Relaxed structures: Fm-3m RbBr(100) on P43212 ZnP2(001)

5 cells of RbBr(100) on 5 of ZnP2(001), with [03-1] along [120]; the film is strained by +3.9% and +3.9% in the plane and −0.7% along its normal. The learned potential PET-MAD placed the film on the substrate, for up to three pairs of terminations. DFT then relaxed up to 6 Å on each side of the interface, with the rest of the substrate held and the rest of the film rigid, and the same atoms of each slab alone.

The interface (30 Br, 80 P, 30 Rb and 40 Zn atoms), relaxed in r2SCAN+rVV10:
180
Lattice="5.0366 10.0732 0 -10.0732 5.0366 0 0 0 50.4" pbc="T T F"
P -1.407 1.012 6.981
P -6.443 6.048 6.981
P -1.407 6.048 6.981
P -6.443 11.085 6.981
P -1.407 11.085 6.981
Zn -8.041 4.403 7.389
Zn -3.005 4.403 7.389
Zn 2.032 4.403 7.389
Zn -3.005 9.44 7.389
Zn 2.032 9.44 7.389
P -2.405 2.392 8.331
P -7.441 7.429 8.331
P -2.405 7.429 8.331
P 2.632 7.429 8.331
P -2.405 12.465 8.331
P -10.039 5.072 8.376
P -5.003 5.072 8.376
P 0.034 5.072 8.376
P -5.003 10.109 8.376
P 0.034 10.109 8.376
P -9.102 6.626 9.574
P -4.066 6.626 9.574
P 0.971 6.626 9.574
P -4.066 11.663 9.574
P 0.971 11.663 9.574
Zn -5.735 3.268 9.721
Zn -0.698 3.268 9.721
Zn -5.735 8.305 9.721
Zn -0.698 8.305 9.721
Zn -5.735 13.341 9.721
Zn -8.33 5.718 11.573
Zn -3.293 5.718 11.573
Zn 1.743 5.718 11.573
Zn -3.293 10.755 11.573
Zn 1.743 10.755 11.573
P -6.642 4.037 11.727
P -1.606 4.037 11.727
P -6.642 9.074 11.727
P -1.606 9.074 11.727
P 3.431 9.074 11.727
P -5.078 4.94 12.921
P -0.042 4.94 12.921
P -5.078 9.977 12.921
P -0.042 9.977 12.921
P -5.078 15.014 12.921
P -2.477 2.422 12.956
P -7.513 7.459 12.956
P -2.477 7.459 12.956
P 2.56 7.459 12.956
P -2.477 12.495 12.956
P -0.913 1.519 14.15
P -5.949 6.556 14.15
P -0.913 6.556 14.15
P -5.949 11.592 14.15
P -0.913 11.592 14.15
Zn -4.262 3.2 14.304
Zn 0.775 3.2 14.304
Zn -4.262 8.236 14.304
Zn 0.775 8.236 14.304
Zn -4.262 13.273 14.304
Zn -6.873 5.811 16.165
Zn -1.837 5.811 16.165
Zn -6.873 10.848 16.165
Zn -1.837 10.848 16.165
Zn 3.2 10.848 16.165
P -3.518 4.124 16.319
P 1.519 4.124 16.319
P -3.518 9.16 16.319
P 1.519 9.161 16.319
P -3.518 14.197 16.319
P -2.615 2.56 17.513
P -5.133 4.995 17.548
P -0.096 4.995 17.548
P -7.651 7.597 17.513
P -2.615 7.597 17.513
P 2.422 7.597 17.513
P -5.133 10.032 17.548
P -0.096 10.032 17.548
P 4.94 10.032 17.548
P -2.615 12.633 17.513
P -0.985 3.419 18.74
P -6.027 8.461 18.739
P 4.047 8.459 18.745
P -6.04 3.423 18.756
P -1.012 8.479 18.764
Zn 0.695 1.722 18.906
Zn -4.355 6.778 18.88
Zn 0.67 6.792 18.881
Zn -4.336 11.807 18.929
Zn 0.678 11.816 18.886
Zn -1.746 4.369 20.723
Zn -6.765 9.387 20.739
Zn 3.29 9.384 20.747
Zn -6.786 4.273 20.817
Zn -1.786 9.416 20.783
P -8.465 5.982 20.919
P -3.442 6.034 20.882
P 1.619 6.034 20.867
P 1.594 11.052 20.89
P -3.466 11.094 21.005
P -2.604 2.635 22.098
P -10.019 5.048 22.126
P -4.975 5.091 22.072
P 0.089 5.075 22.06
P -7.584 7.652 22.106
P -2.685 7.69 22.148
P 2.435 7.674 22.124
P 0.048 10.15 22.121
P -5.038 10.126 22.164
P -2.591 12.674 22.324
Zn -0.578 2.074 23.016
Zn -0.65 7.076 22.981
P -3.98 3.645 23.401
P 1.085 3.622 23.423
Zn -5.774 6.856 23.397
P 1.028 8.655 23.448
Zn -5.793 12.025 23.352
Zn -0.565 12.015 23.423
P -4.11 8.611 23.492
P -4.088 13.663 23.543
Br -6.665 5.681 25.453
Rb 3.431 10.362 25.892
Rb -3.311 10.969 25.988
Br -0.03 11.206 26.01
Br -6.595 11.909 25.987
Rb -0.039 7.076 26.427
Rb -7.226 8.667 26.406
Br -0.614 3.596 26.593
Rb -3.837 4.447 26.58
Br -3.243 7.718 26.757
Br 3.784 10.282 29.538
Rb -7.753 4.843 29.638
Rb 0.231 10.839 29.634
Br -3.236 11.413 29.625
Rb 3.397 6.826 29.713
Rb -0.716 3.742 29.841
Br -0.057 7.302 29.781
Br -7.235 8.349 29.776
Br -4.295 4.244 29.86
Rb -3.707 7.831 29.889
Br -0.699 3.786 33.153
Rb -4.225 4.29 33.153
Br -7.751 4.793 33.153
Br 3.33 6.808 33.153
Rb -0.196 7.312 33.153
Br -3.721 7.815 33.153
Rb -7.247 8.319 33.153
Rb 3.834 10.334 33.153
Br 0.308 10.837 33.153
Rb -3.218 11.341 33.153
Rb -0.699 3.786 36.556
Br -4.225 4.29 36.556
Rb -7.751 4.793 36.556
Rb 3.33 6.808 36.556
Br -0.196 7.312 36.556
Rb -3.721 7.815 36.556
Br -7.247 8.319 36.556
Br 3.834 10.334 36.556
Rb 0.308 10.837 36.556
Br -3.218 11.341 36.556
Br -0.706 3.783 39.969
Rb -4.213 4.297 39.975
Br -7.757 4.79 39.969
Br 3.323 6.805 39.969
Rb -0.183 7.319 39.975
Br -3.728 7.812 39.969
Rb -7.235 8.326 39.975
Rb 3.846 10.341 39.975
Br 0.301 10.834 39.969
Rb -3.205 11.348 39.975
Rb -0.698 3.784 43.363
Br -4.225 4.285 43.369
Rb -7.75 4.791 43.363
Rb 3.331 6.806 43.363
Br -0.196 7.308 43.369
Rb -3.72 7.813 43.363
Br -7.247 8.315 43.369
Br 3.834 10.329 43.369
Rb 0.309 10.835 43.363
Br -3.218 11.337 43.369

The strained slab of Fm-3m RbBr(100) alone (30 Br and 30 Rb atoms), relaxed in r2SCAN+rVV10:
60
Lattice="5.0366 10.0732 0 -10.0732 5.0366 0 0 0 30.24" pbc="T T F"
Br -0.698 3.761 6.598
Rb -4.212 4.263 6.608
Br -7.745 4.76 6.599
Br 3.321 6.784 6.601
Rb -0.204 7.284 6.607
Br -3.734 7.783 6.597
Rb -7.246 8.301 6.607
Rb 3.829 10.302 6.606
Br 0.304 10.807 6.599
Rb -3.211 11.314 6.604
Rb -0.698 3.755 9.992
Br -4.225 4.261 10
Rb -7.749 4.762 9.995
Rb 3.329 6.776 9.993
Br -0.205 7.283 10
Rb -3.725 7.785 9.991
Br -7.251 8.288 10.003
Br 3.831 10.305 10
Rb 0.308 10.803 9.995
Br -3.218 11.311 9.998
Br -0.706 3.755 13.427
Rb -4.231 4.259 13.427
Br -7.757 4.763 13.427
Br 3.324 6.777 13.427
Rb -0.202 7.281 13.427
Br -3.728 7.785 13.427
Rb -7.253 8.288 13.427
Rb 3.827 10.303 13.427
Br 0.302 10.807 13.427
Rb -3.224 11.31 13.427
Rb -0.706 3.755 16.831
Br -4.231 4.259 16.831
Rb -7.757 4.763 16.831
Rb 3.324 6.777 16.831
Br -0.202 7.281 16.831
Rb -3.728 7.785 16.831
Br -7.253 8.288 16.831
Br 3.827 10.303 16.831
Rb 0.302 10.807 16.831
Br -3.224 11.31 16.831
Br -0.712 3.752 20.244
Rb -4.219 4.266 20.25
Br -7.764 4.759 20.244
Br 3.317 6.774 20.244
Rb -0.19 7.288 20.25
Br -3.734 7.781 20.244
Rb -7.241 8.296 20.25
Rb 3.84 10.31 20.25
Br 0.295 10.803 20.244
Rb -3.212 11.318 20.25
Rb -0.705 3.753 23.638
Br -4.231 4.255 23.643
Rb -7.756 4.761 23.638
Rb 3.325 6.775 23.638
Br -0.202 7.277 23.643
Rb -3.727 7.782 23.638
Br -7.253 8.284 23.643
Br 3.827 10.299 23.643
Rb 0.303 10.805 23.638
Br -3.224 11.306 23.643
